Relaxed structures from a DFT study of interstitial H in amorphous InGaZnO4

They can include metastable forms and reference structures, such as a clean host or a free molecule. Learned potentials proposed many of the starting structures, and made any amorphous part.

A periodic cell (Ga24HIn24O96Zn24, charge -1), relaxed in r2SCAN:
169
Lattice="12.9211 0 0 0 12.9211 0 0 0 12.9211" pbc="T T T"
O 11.395 3.436 0.033
Zn 11.978 5.299 0.039
O 3.582 12.304 0.014
Ga 8.891 6.84 0.17
O 9.082 11.524 0.183
O 8.329 3.703 0.253
In 3.716 4.697 0.457
O 2.845 6.744 0.462
Ga 10.029 0.107 0.555
O 5.977 7.886 0.572
Ga 4.131 8.168 0.759
O 1.222 11.251 0.824
O 11.391 9.731 1.023
O 6.502 1.494 1.121
O 5.819 4.879 1.094
In 7.386 9.753 1.236
O 3.513 2.452 1.264
O 9.68 1.736 1.351
O 0.585 2.559 1.434
In 12.123 7.853 1.424
Ga 12.489 11.069 1.518
Ga 7.968 2.482 1.622
O 12.854 5.883 1.607
O 3.678 9.691 1.643
O 11.485 12.639 1.588
O 8.149 6.465 1.855
Ga 6.234 6.483 1.987
In 2.914 11.556 1.993
In 11.561 2.847 2.1
Zn 4.944 1.502 2.331
Ga 2.065 3.147 2.297
Zn 1.654 6.472 2.334
O 2.864 4.835 2.383
O 4.516 7.28 2.554
O 0.899 8.424 2.618
O 6.08 10.091 2.819
O 8.767 9.981 2.893
O 3.819 0.085 3.089
Zn 9.365 5.638 3.128
O 10.722 7.315 3.088
O 8.198 3.064 3.313
O 10.815 4.389 3.263
O 12.546 10.973 3.377
In 4.182 9.172 3.645
O 5.089 2.793 3.743
Ga 9.783 8.713 3.795
In 11.238 12.619 3.782
O 11.638 1.751 3.904
Zn 12.077 5.82 3.867
O 6.179 5.93 3.927
Zn 3.968 5.961 3.938
O 9.177 0.366 4.019
O 2.055 2.598 4.027
Ga 0.81 9.682 3.978
O 2.493 10.607 3.968
O 1.075 5.998 4.203
Ga 7.216 9.779 4.214
Zn 9.739 2.375 4.375
In 6.7 3.927 4.388
O 8.087 8.175 4.521
Ga 3.656 2.981 4.875
O 8.552 5.344 5.014
In 3.002 12.7 4.972
O 0.974 0.17 5.14
O 3.321 7.666 5.062
Ga 7.351 6.727 5.234
Ga 7.914 12.786 5.198
In 0.405 2.276 5.315
O 5.509 9.426 5.295
O 10.576 9.406 5.295
O 3.904 4.716 5.42
Ga 1.521 7.238 5.437
O 6.14 0.15 5.463
H 12.378 3.793 5.459
O 0.507 8.775 5.596
O 7.803 10.907 5.591
O 11.661 6.132 5.845
O 11.282 12.312 5.841
O 3.639 1.558 6.068
O 9.639 2.927 6.223
O 6.42 3.438 6.35
In 9.818 11.008 6.448
In 9.953 5.044 6.642
Zn 4.652 8.013 6.556
In 5.646 11.167 6.607
O 3.586 11.569 6.595
Ga 12.904 12.571 6.638
Zn 0.03 4.887 6.785
O 6.47 6.91 6.834
In 11.498 8.138 6.774
O 1.636 3.534 6.939
O 8.707 12.913 6.916
In 5.715 1.585 6.989
O 1.32 6.402 7.123
O 0.126 1.372 7.294
In 3.038 5.082 7.263
O 9.675 7.168 7.259
Ga 9.129 1.714 7.469
Zn 6.613 4.976 7.472
Zn 2.298 10.692 7.628
O 0.478 11.145 7.619
Zn 2.388 1.935 7.783
O 3.856 6.893 7.942
O 5.441 9.602 8.026
O 10.579 9.995 8.044
O 11.522 4.357 8.128
O 5.814 12.592 8.199
O 8.447 5.041 8.322
Zn 6.608 8.124 8.432
O 4.392 2.038 8.54
O 7.572 1.959 8.508
Zn 12.064 2.423 8.517
Zn 1.65 7.67 8.641
O 10.342 1.536 8.815
O 12.646 8.259 8.848
O 2.685 9.289 8.823
Ga 9.044 6.741 8.916
O 2.19 0.492 9.133
O 5.779 4.968 9.137
Zn 7.413 0.096 9.204
O 3.067 4.38 9.278
In 12.345 10.357 9.301
Zn 9.349 9.812 9.54
In 4.25 0.164 9.57
Zn 8.043 3.592 9.641
O 8.15 8.273 9.552
Ga 4.338 9.527 9.572
O 11.954 12.473 9.79
In 4.337 6.294 9.922
O 8.933 11.856 9.89
Ga 11.251 4.621 9.992
O 10.401 6.338 10.013
Ga 10.308 0.248 10.098
In 4.824 3.372 10.091
O 12.722 3.143 10.238
O 5.405 8.103 10.22
Ga 0.794 12.889 10.227
O 2.208 6.672 10.387
In 1.411 4.572 10.465
O 1.031 11.065 10.53
O 4.109 11.154 10.459
O 9.757 3.692 10.613
O 10.862 9.571 10.795
In 11.776 7.618 10.861
O 6.747 3.199 11.142
O 12.575 5.573 11.079
O 6.522 12.902 11.054
O 4.379 1.599 11.241
O 4.779 5.003 11.607
Zn 6.826 8.131 11.631
Zn 7.898 11.635 11.607
O 0.954 0.871 11.825
O 10.031 1.011 11.787
O 7.666 6.207 11.838
Ga 1.952 7.572 11.975
O 3.276 8.9 11.979
In 2.34 10.739 12.01
Zn 6.24 1.559 12.129
Zn 5.203 11.64 12.081
Ga 9.753 2.888 12.248
O 2.108 3.634 12.188
Zn 0.158 2.606 12.26
O 0.291 8.17 12.3
O 6.568 10.362 12.304
Ga 6.753 4.686 12.357
In 2.79 1.451 12.54
Zn 10.11 9.873 12.568
O 8.571 8.659 12.767
O 10.712 6.841 12.881

A periodic cell (Ga24HIn24O96Zn24, charge -1), relaxed in HSE06:
169
Lattice="12.9211 0 0 0 12.9211 0 0 0 12.9211" pbc="T T T"
O 11.396 3.44 0.037
Zn 11.96 5.313 0.03
O 3.573 12.295 0.011
O 8.32 3.674 0.239
Ga 8.88 6.85 0.178
O 9.119 11.537 0.172
In 3.706 4.707 0.445
O 2.852 6.751 0.459
Ga 10.053 0.116 0.551
O 5.963 7.888 0.582
Ga 4.122 8.17 0.779
O 1.229 11.249 0.836
O 11.414 9.729 1.011
O 6.503 1.497 1.123
O 5.802 4.886 1.07
In 7.367 9.737 1.249
O 3.502 2.435 1.258
O 9.691 1.733 1.36
O 0.578 2.571 1.438
In 12.11 7.853 1.427
Ga 12.495 11.067 1.525
Ga 7.977 2.468 1.622
O 12.838 5.897 1.598
O 11.495 12.635 1.591
O 3.683 9.684 1.674
O 8.135 6.451 1.853
Ga 6.226 6.47 1.985
In 2.919 11.543 1.997
In 11.565 2.854 2.101
Zn 4.939 1.501 2.335
Ga 2.068 3.139 2.291
Zn 1.635 6.464 2.326
O 2.855 4.829 2.36
O 4.527 7.277 2.569
O 0.876 8.427 2.617
O 6.081 10.08 2.83
O 8.754 9.956 2.89
O 3.814 0.068 3.091
Zn 9.362 5.634 3.135
O 10.708 7.315 3.086
O 10.818 4.386 3.25
O 8.19 3.061 3.311
O 12.544 10.98 3.38
O 5.083 2.795 3.747
In 4.184 9.172 3.66
Ga 9.765 8.699 3.802
In 11.241 12.632 3.771
O 11.642 1.753 3.895
Zn 12.074 5.819 3.869
O 6.185 5.898 3.923
Zn 3.967 5.954 3.945
O 9.184 0.362 4.027
O 2.057 2.605 4.025
Ga 0.805 9.683 3.972
O 2.487 10.6 3.965
O 1.076 6.007 4.199
Ga 7.213 9.777 4.223
Zn 9.741 2.375 4.379
In 6.699 3.905 4.391
O 8.069 8.166 4.525
Ga 3.652 2.983 4.879
O 8.554 5.342 5.026
In 3.001 12.706 4.967
O 0.99 0.185 5.15
O 3.32 7.671 5.061
Ga 7.343 6.711 5.225
Ga 7.932 12.775 5.21
In 0.412 2.282 5.311
O 5.504 9.446 5.302
O 10.562 9.378 5.304
H 12.377 3.785 5.432
O 3.888 4.713 5.433
Ga 1.521 7.241 5.433
O 6.165 0.147 5.492
O 0.503 8.771 5.588
O 7.82 10.903 5.586
O 11.661 6.123 5.848
O 11.298 12.279 5.812
O 3.649 1.556 6.062
O 9.636 2.926 6.232
O 6.413 3.433 6.348
In 9.835 10.997 6.435
In 9.955 5.04 6.646
Zn 4.651 8.007 6.555
In 5.638 11.179 6.61
O 3.586 11.569 6.574
Ga 12.9 12.581 6.627
Zn 0.033 4.888 6.79
O 6.47 6.909 6.824
In 11.501 8.124 6.765
O 1.639 3.535 6.936
O 8.742 12.901 6.909
In 5.715 1.587 6.994
O 1.327 6.408 7.117
O 0.103 1.38 7.276
In 3.027 5.085 7.269
O 9.705 7.149 7.27
Ga 9.142 1.7 7.471
Zn 6.615 4.975 7.476
Zn 2.29 10.704 7.615
O 0.475 11.173 7.632
Zn 2.401 1.941 7.78
O 3.856 6.883 7.942
O 5.463 9.617 8.025
O 10.583 10.008 8.04
O 11.52 4.36 8.127
O 5.801 12.599 8.206
O 8.445 5.047 8.328
Zn 6.616 8.133 8.423
O 7.588 1.948 8.503
O 4.4 2.04 8.541
Zn 12.06 2.428 8.519
Zn 1.653 7.678 8.645
O 10.348 1.523 8.821
O 12.648 8.273 8.844
O 2.707 9.292 8.791
Ga 9.06 6.736 8.919
O 2.192 0.494 9.129
O 5.746 4.965 9.122
Zn 7.399 0.096 9.221
O 3.044 4.375 9.275
In 12.342 10.363 9.296
O 8.163 8.267 9.525
Zn 9.359 9.815 9.536
In 4.241 0.174 9.566
Zn 8.055 3.581 9.639
Ga 4.347 9.541 9.551
O 11.956 12.465 9.818
In 4.335 6.3 9.914
O 8.928 11.864 9.906
Ga 11.262 4.624 9.99
O 10.415 6.34 10.017
Ga 10.311 0.242 10.107
In 4.807 3.382 10.086
O 12.734 3.157 10.234
O 5.392 8.111 10.219
Ga 0.801 12.883 10.225
O 2.219 6.679 10.393
O 4.114 11.162 10.443
In 1.416 4.579 10.481
O 1.038 11.062 10.527
O 9.769 3.695 10.611
O 10.867 9.562 10.792
In 11.783 7.622 10.852
O 6.73 3.215 11.131
O 12.582 5.576 11.073
O 6.524 12.911 11.072
O 4.371 1.602 11.23
O 4.756 5.005 11.594
Zn 6.801 8.127 11.649
Zn 7.898 11.655 11.637
O 0.975 0.877 11.813
O 10.045 1.022 11.79
O 7.655 6.211 11.852
Ga 1.955 7.58 11.978
O 3.254 8.923 12.012
In 2.327 10.752 12.016
Zn 6.236 1.578 12.128
Zn 5.199 11.639 12.066
Ga 9.765 2.893 12.244
O 2.111 3.638 12.191
Zn 0.164 2.606 12.262
O 0.285 8.146 12.29
O 6.572 10.379 12.338
Ga 6.75 4.686 12.353
In 2.799 1.446 12.534
Zn 10.111 9.865 12.575
O 8.556 8.664 12.783
O 10.696 6.848 12.885

A periodic cell (Ga24HIn24O96Zn24, charge -1), relaxed in r2SCAN:
169
Lattice="12.9211 0 0 0 12.9211 0 0 0 12.9211" pbc="T T T"
O 3.694 12.226 0.107
Ga 8.95 6.83 0.176
O 8.31 3.664 0.27
O 9.102 11.457 0.26
In 3.814 4.73 0.475
O 2.847 6.759 0.498
Ga 9.978 0.088 0.609
O 5.959 7.873 0.653
Ga 4.119 8.171 0.803
O 1.266 11.19 0.851
O 11.447 9.692 1.037
O 6.444 1.466 1.189
O 5.864 4.837 1.183
In 7.464 9.754 1.277
O 3.44 2.39 1.382
O 9.605 1.632 1.51
O 0.512 2.6 1.476
In 12.102 7.789 1.467
Ga 12.515 11.068 1.509
Ga 7.922 2.457 1.638
O 12.873 5.843 1.615
O 11.494 12.637 1.589
O 3.672 9.661 1.72
O 8.158 6.526 1.865
In 11.437 2.747 2.03
Ga 6.248 6.479 2.026
In 2.942 11.546 2.038
Ga 2.009 3.155 2.332
Zn 1.681 6.504 2.303
Zn 4.91 1.48 2.417
O 2.848 4.833 2.353
O 4.509 7.249 2.607
O 0.911 8.418 2.617
O 6.127 10.028 2.845
O 10.748 4.4 2.997
O 8.797 9.928 2.967
Zn 9.4 5.718 3.11
O 3.794 0.071 3.187
O 10.762 7.312 3.186
O 8.109 2.963 3.36
O 12.58 10.982 3.372
Zn 12.226 5.445 3.692
In 4.205 9.157 3.686
O 4.98 2.835 3.771
In 11.282 12.609 3.809
O 11.573 1.785 3.932
O 6.205 5.911 3.943
Ga 9.828 8.7 3.908
Ga 0.851 9.696 3.943
Zn 3.943 5.945 3.952
O 2.512 10.605 4.027
O 9.158 0.229 4.056
O 1.886 2.755 4.105
O 1.062 6.039 4.2
Ga 7.24 9.755 4.267
Zn 9.617 2.183 4.35
In 6.643 3.89 4.391
O 8.15 8.19 4.707
Ga 3.545 3.006 4.899
O 8.633 5.348 4.965
O 3.322 7.662 5.118
In 2.931 12.712 5.054
O 0.928 0.253 5.172
Ga 7.374 6.675 5.223
O 5.5 9.448 5.323
Ga 7.871 12.785 5.257
In 0.198 2.446 5.361
O 3.832 4.741 5.446
Ga 1.533 7.24 5.444
O 10.604 9.501 5.363
O 6.113 0.207 5.52
O 12.009 4.362 5.513
O 0.558 8.808 5.592
O 7.754 10.913 5.645
O 11.263 12.319 5.848
O 3.591 1.603 6.1
O 9.488 2.737 6.192
O 6.373 3.486 6.366
In 10.083 4.739 6.434
In 9.774 11.074 6.498
Zn 4.659 8.032 6.591
In 5.622 11.195 6.637
O 3.561 11.641 6.718
Ga 12.868 12.646 6.661
O 6.454 6.897 6.807
In 11.795 8.615 6.911
O 1.535 3.568 6.964
O 10.61 6.875 6.978
O 8.653 12.882 6.998
In 5.685 1.647 7.056
Zn 0.032 4.925 7.12
O 12.77 1.477 7.223
O 1.238 6.47 7.159
In 2.986 5.105 7.28
Zn 6.636 5.023 7.472
Ga 9.065 1.671 7.576
O 0.44 11.169 7.604
Zn 2.383 2.026 7.794
Zn 2.269 10.762 7.771
O 8.591 5.229 8.008
O 3.878 6.872 7.984
O 5.386 9.592 8.008
O 10.764 10.166 8.063
O 11.462 4.289 8.25
O 5.806 12.608 8.241
Ga 9.342 6.912 8.341
Zn 6.638 8.177 8.393
O 7.494 1.99 8.561
O 4.331 2.077 8.587
Zn 12.022 2.408 8.703
O 8.451 8.478 8.697
Zn 1.7 7.658 8.759
O 10.264 1.567 8.934
O 12.757 8.421 8.948
O 2.7 9.301 8.897
O 2.096 0.526 9.01
O 5.927 4.768 9.214
Zn 7.344 0.128 9.326
O 3.051 4.429 9.263
In 4.109 0.096 9.435
Zn 9.468 9.883 9.508
In 12.459 10.54 9.471
Zn 7.703 3.736 9.633
Ga 4.377 9.509 9.608
Ga 10.843 4.888 9.887
In 4.426 6.245 9.913
O 10.208 6.626 9.919
O 8.957 11.821 9.9
O 11.959 12.594 9.978
Ga 10.259 0.249 10.179
O 0.285 2.514 10.238
O 5.545 8.098 10.177
Ga 0.769 0.366 10.318
In 4.631 3.303 10.29
O 2.223 6.608 10.435
O 9.496 3.815 10.54
O 4.183 11.147 10.464
O 1.166 11.342 10.51
In 1.425 4.4 10.613
O 12.396 5.434 10.789
In 11.796 7.616 10.834
O 10.913 9.613 10.819
O 4.48 1.268 11.186
O 6.74 12.853 11.193
O 6.569 3.188 11.291
Zn 7.987 11.469 11.622
O 4.954 5.354 11.706
O 9.893 1.03 11.846
O 3.015 3.474 11.822
Zn 6.728 8.078 11.777
O 7.697 6.227 11.882
Ga 1.991 7.57 11.976
O 3.292 8.924 11.995
In 2.389 10.811 11.999
Zn 5.297 11.671 12.046
O 1.083 0.802 12.094
Ga 9.659 2.928 12.139
Zn 6.272 1.489 12.187
O 0.289 8.054 12.295
O 6.587 10.277 12.322
Zn 0.149 2.505 12.367
Ga 6.738 4.735 12.397
H 0.805 4.258 12.456
In 2.978 1.377 12.589
Zn 10.163 9.841 12.595
O 8.618 8.644 12.783
O 11.305 3.348 12.861
Zn 12.136 5.192 12.868
O 10.769 6.748 12.857

A periodic cell (Ga24HIn24O96Zn24, charge -1), relaxed in HSE06:
169
Lattice="12.9211 0 0 0 12.9211 0 0 0 12.9211" pbc="T T T"
O 3.685 12.212 0.1
Ga 8.938 6.841 0.185
O 9.133 11.473 0.248
O 8.299 3.642 0.262
In 3.805 4.761 0.457
O 2.85 6.769 0.499
Ga 9.998 0.099 0.605
O 5.941 7.872 0.659
Ga 4.109 8.178 0.818
O 1.273 11.206 0.867
O 11.476 9.694 1.015
O 6.449 1.464 1.197
O 5.842 4.848 1.165
In 7.452 9.749 1.285
O 3.41 2.321 1.401
O 9.616 1.635 1.515
O 0.498 2.61 1.475
In 12.09 7.793 1.47
Ga 12.522 11.068 1.518
Ga 7.929 2.448 1.641
O 12.857 5.856 1.611
O 11.499 12.634 1.593
O 3.669 9.655 1.748
O 8.144 6.51 1.863
In 11.438 2.76 2.031
Ga 6.24 6.473 2.027
In 2.95 11.537 2.042
Ga 2.007 3.138 2.322
O 2.837 4.815 2.32
Zn 1.667 6.495 2.296
Zn 4.905 1.467 2.427
O 4.515 7.246 2.625
O 0.886 8.418 2.619
O 6.125 10.021 2.843
O 10.755 4.403 2.991
O 8.786 9.933 2.963
Zn 9.403 5.722 3.115
O 3.816 0.028 3.203
O 10.744 7.329 3.17
O 8.099 2.968 3.36
O 12.57 10.985 3.376
Zn 12.232 5.447 3.692
In 4.201 9.159 3.699
O 4.962 2.833 3.776
In 11.277 12.622 3.792
O 11.577 1.786 3.925
O 6.213 5.881 3.944
Ga 9.807 8.702 3.903
Ga 0.84 9.695 3.941
Zn 3.946 5.944 3.968
O 2.499 10.595 4.024
O 9.163 0.237 4.065
O 1.874 2.767 4.104
O 1.069 6.05 4.199
Ga 7.23 9.761 4.266
Zn 9.617 2.19 4.357
In 6.626 3.868 4.39
O 8.123 8.184 4.674
Ga 3.529 3.007 4.904
O 8.656 5.362 4.976
O 3.321 7.671 5.124
In 2.934 12.713 5.051
O 0.95 0.267 5.184
Ga 7.378 6.664 5.215
O 5.494 9.471 5.318
Ga 7.885 12.779 5.268
In 0.194 2.448 5.356
Ga 1.534 7.245 5.447
O 10.578 9.472 5.372
O 6.137 0.212 5.549
O 12.006 4.358 5.514
O 3.811 4.736 5.458
O 0.542 8.801 5.591
O 7.764 10.914 5.639
O 11.284 12.281 5.812
O 3.599 1.604 6.098
O 9.49 2.741 6.202
O 6.372 3.484 6.361
In 10.085 4.737 6.442
In 9.789 11.068 6.478
Zn 4.665 8.029 6.591
In 5.618 11.205 6.634
Ga 12.866 12.651 6.645
O 3.565 11.633 6.69
O 6.465 6.9 6.797
In 11.785 8.611 6.908
O 1.539 3.561 6.973
O 10.629 6.871 6.992
O 8.689 12.872 6.991
In 5.688 1.653 7.062
Zn 0.035 4.919 7.115
O 12.73 1.479 7.194
O 1.249 6.466 7.157
In 2.976 5.101 7.292
Zn 6.644 5.024 7.473
Ga 9.08 1.661 7.578
O 0.443 11.2 7.618
Zn 2.265 10.76 7.743
Zn 2.408 2.024 7.798
O 8.601 5.236 8.002
O 3.9 6.843 7.98
O 5.408 9.597 7.994
O 10.771 10.173 8.048
O 5.793 12.608 8.243
O 11.465 4.291 8.254
Ga 9.356 6.908 8.345
Zn 6.655 8.183 8.388
O 7.506 1.975 8.553
O 4.348 2.078 8.594
Zn 12.028 2.407 8.699
O 8.465 8.469 8.707
Zn 1.693 7.662 8.767
O 10.268 1.56 8.94
O 12.754 8.434 8.944
O 2.722 9.292 8.851
O 2.113 0.528 9.024
O 5.923 4.759 9.211
Zn 7.338 0.118 9.328
O 3.038 4.423 9.274
In 4.12 0.108 9.451
Zn 9.48 9.893 9.497
In 12.458 10.542 9.464
Zn 7.698 3.718 9.64
Ga 4.385 9.519 9.575
Ga 10.85 4.887 9.889
In 4.43 6.248 9.905
O 10.225 6.623 9.917
O 8.957 11.829 9.914
O 11.964 12.59 9.987
Ga 10.266 0.247 10.185
O 0.292 2.523 10.235
O 5.534 8.107 10.168
Ga 0.778 0.349 10.316
In 4.625 3.311 10.292
O 2.237 6.618 10.435
O 4.179 11.144 10.444
O 9.501 3.818 10.541
O 1.156 11.328 10.522
In 1.427 4.394 10.627
O 12.399 5.433 10.79
In 11.796 7.62 10.828
O 10.918 9.61 10.811
O 4.47 1.277 11.189
O 6.721 12.858 11.194
O 6.55 3.198 11.293
O 4.949 5.37 11.693
Zn 7.981 11.503 11.65
O 9.909 1.04 11.848
O 3.035 3.478 11.841
Zn 6.709 8.079 11.786
O 7.689 6.233 11.894
Ga 1.992 7.573 11.976
O 3.263 8.943 12.027
In 2.373 10.819 12.011
Zn 5.286 11.65 12.033
O 1.096 0.808 12.08
Ga 9.663 2.936 12.139
Zn 6.264 1.498 12.193
O 0.284 8.023 12.282
O 6.595 10.285 12.342
Zn 0.141 2.5 12.361
Ga 6.727 4.743 12.393
H 0.833 4.265 12.452
In 2.979 1.372 12.587
Zn 10.166 9.838 12.599
O 8.611 8.653 12.806
O 11.304 3.357 12.864
Zn 12.115 5.21 12.865
O 10.753 6.763 12.862

A periodic cell (Ga24HIn24O96Zn24, charge -1), relaxed in r2SCAN:
169
Lattice="12.9211 0 0 0 12.9211 0 0 0 12.9211" pbc="T T T"
Zn 11.983 5.272 0.02
O 10.639 6.762 0.03
O 11.407 3.353 0.123
O 9.058 11.507 0.105
Ga 8.806 6.857 0.169
Ga 10.052 0.092 0.408
O 8.207 4.05 0.486
O 2.805 6.774 0.638
O 5.896 7.977 0.625
O 9.133 1.663 0.651
In 3.601 4.674 0.672
O 1.099 10.98 0.764
Ga 4.058 8.29 0.886
O 6.255 1.636 1.122
O 11.282 9.677 1.07
O 5.691 5.013 1.192
In 7.442 9.815 1.23
O 3.408 2.637 1.442
In 12.04 7.802 1.471
Ga 12.383 11.06 1.495
O 1.57 0.703 1.568
Ga 7.753 2.553 1.571
O 3.641 9.904 1.64
O 11.375 12.648 1.601
O 12.826 5.789 1.665
O 8.088 6.646 1.908
Ga 6.173 6.611 2.041
In 2.655 11.799 1.968
In 12.257 3.325 2.167
Ga 1.729 2.344 2.327
Zn 4.82 1.554 2.428
Zn 1.59 6.607 2.438
O 0.804 8.441 2.638
O 3.002 5.188 2.748
O 4.564 7.522 2.694
O 6.157 10.208 2.804
O 8.796 9.867 2.897
Zn 9.307 5.647 3.033
O 10.671 4.314 3.087
O 3.941 0.011 3.179
O 10.746 7.215 3.245
O 8.135 2.964 3.276
H 2.489 4.536 3.257
O 12.531 11.026 3.355
In 4.207 9.458 3.635
O 5.081 2.881 3.798
In 11.353 12.765 3.769
O 11.764 1.901 3.898
Zn 12.013 5.644 3.926
Ga 9.794 8.658 3.87
O 9.263 0.416 3.963
O 6.18 5.95 3.969
Ga 0.78 9.735 3.962
O 2.416 10.679 3.978
O 2.009 2.846 4.1
Zn 9.85 2.487 4.155
Zn 4.121 6.187 4.156
Ga 7.251 9.79 4.207
O 0.922 6.101 4.287
In 6.752 3.92 4.421
O 8.135 8.22 4.719
Ga 3.67 3.08 4.927
O 8.579 5.338 4.985
In 3.009 12.752 5
Ga 7.985 12.887 5.146
O 1.008 0.305 5.159
Ga 7.352 6.715 5.247
O 3.302 7.767 5.187
O 5.545 9.501 5.27
O 10.62 9.457 5.295
In 0.31 2.487 5.394
O 6.227 0.264 5.486
Ga 1.54 7.267 5.505
O 7.841 10.989 5.518
O 11.973 4.391 5.555
O 3.86 4.8 5.551
O 0.495 8.797 5.601
O 11.322 12.351 5.808
O 3.663 1.636 6.097
O 9.508 2.751 6.103
O 6.391 3.51 6.386
In 9.834 11.08 6.391
In 10.03 4.734 6.511
O 3.673 11.584 6.548
Zn 4.632 8.105 6.636
In 5.734 11.235 6.58
Ga 0.013 12.619 6.622
O 6.439 6.905 6.835
In 11.694 8.481 6.851
O 8.715 12.886 6.934
In 5.74 1.64 7.03
O 1.56 3.548 6.999
O 10.402 6.843 7.044
Zn 0.035 4.923 7.139
O 0.005 1.442 7.247
O 1.236 6.448 7.195
In 2.996 5.094 7.381
Ga 9.105 1.676 7.49
Zn 6.593 5.017 7.53
O 0.524 11.101 7.488
Zn 2.373 10.805 7.638
Zn 2.473 1.952 7.762
O 5.47 9.596 7.969
O 10.676 10.066 7.99
O 3.803 6.91 8.054
O 11.425 4.325 8.22
O 8.525 5.076 8.192
O 5.842 12.611 8.211
Zn 6.654 8.122 8.429
O 7.566 2.014 8.533
Zn 11.991 2.393 8.542
O 4.43 2.064 8.608
Ga 9.334 6.73 8.588
Zn 1.745 7.685 8.742
O 2.733 9.341 8.792
O 2.279 0.352 8.912
O 10.262 1.554 8.896
O 12.72 8.3 8.897
O 8.427 8.285 9.006
Zn 7.428 0.141 9.22
O 5.784 4.965 9.222
In 12.442 10.378 9.279
O 2.974 4.321 9.358
O 12.079 12.493 9.427
Ga 4.393 9.571 9.525
Zn 9.418 9.853 9.491
In 4.307 0.183 9.642
Zn 7.98 3.67 9.693
O 8.957 11.849 9.879
Ga 10.437 0.12 10.015
In 4.346 6.323 10.027
O 10.368 6.364 10.018
Ga 11.166 4.615 10.065
Ga 0.895 12.859 10.054
O 12.596 3.142 10.236
In 4.761 3.393 10.197
O 5.479 8.142 10.187
O 2.199 6.639 10.485
O 1.072 11.068 10.505
O 4.15 11.144 10.462
In 1.371 4.463 10.658
O 9.672 3.709 10.779
O 10.901 9.593 10.769
In 11.776 7.618 10.865
O 6.47 0.026 11.032
O 12.531 5.553 11.091
O 4.236 1.63 11.317
O 6.717 3.252 11.259
O 0.956 0.956 11.553
Zn 7.833 11.655 11.572
O 10.771 0.712 11.718
O 4.689 5.032 11.71
Zn 12.301 2.008 11.822
Zn 6.68 8.191 11.752
O 7.528 6.289 11.866
O 3.253 8.851 12.037
In 2.33 10.701 12.035
Zn 6.11 1.565 12.146
Ga 1.938 7.52 12.085
Zn 5.135 11.606 12.176
O 6.541 10.382 12.303
O 2.078 3.69 12.401
Ga 6.593 4.794 12.431
O 0.236 8.05 12.378
Ga 9.601 3.184 12.526
Zn 10.099 9.864 12.531
In 2.625 1.469 12.688
O 8.535 8.676 12.703
O 3.511 12.299 12.882
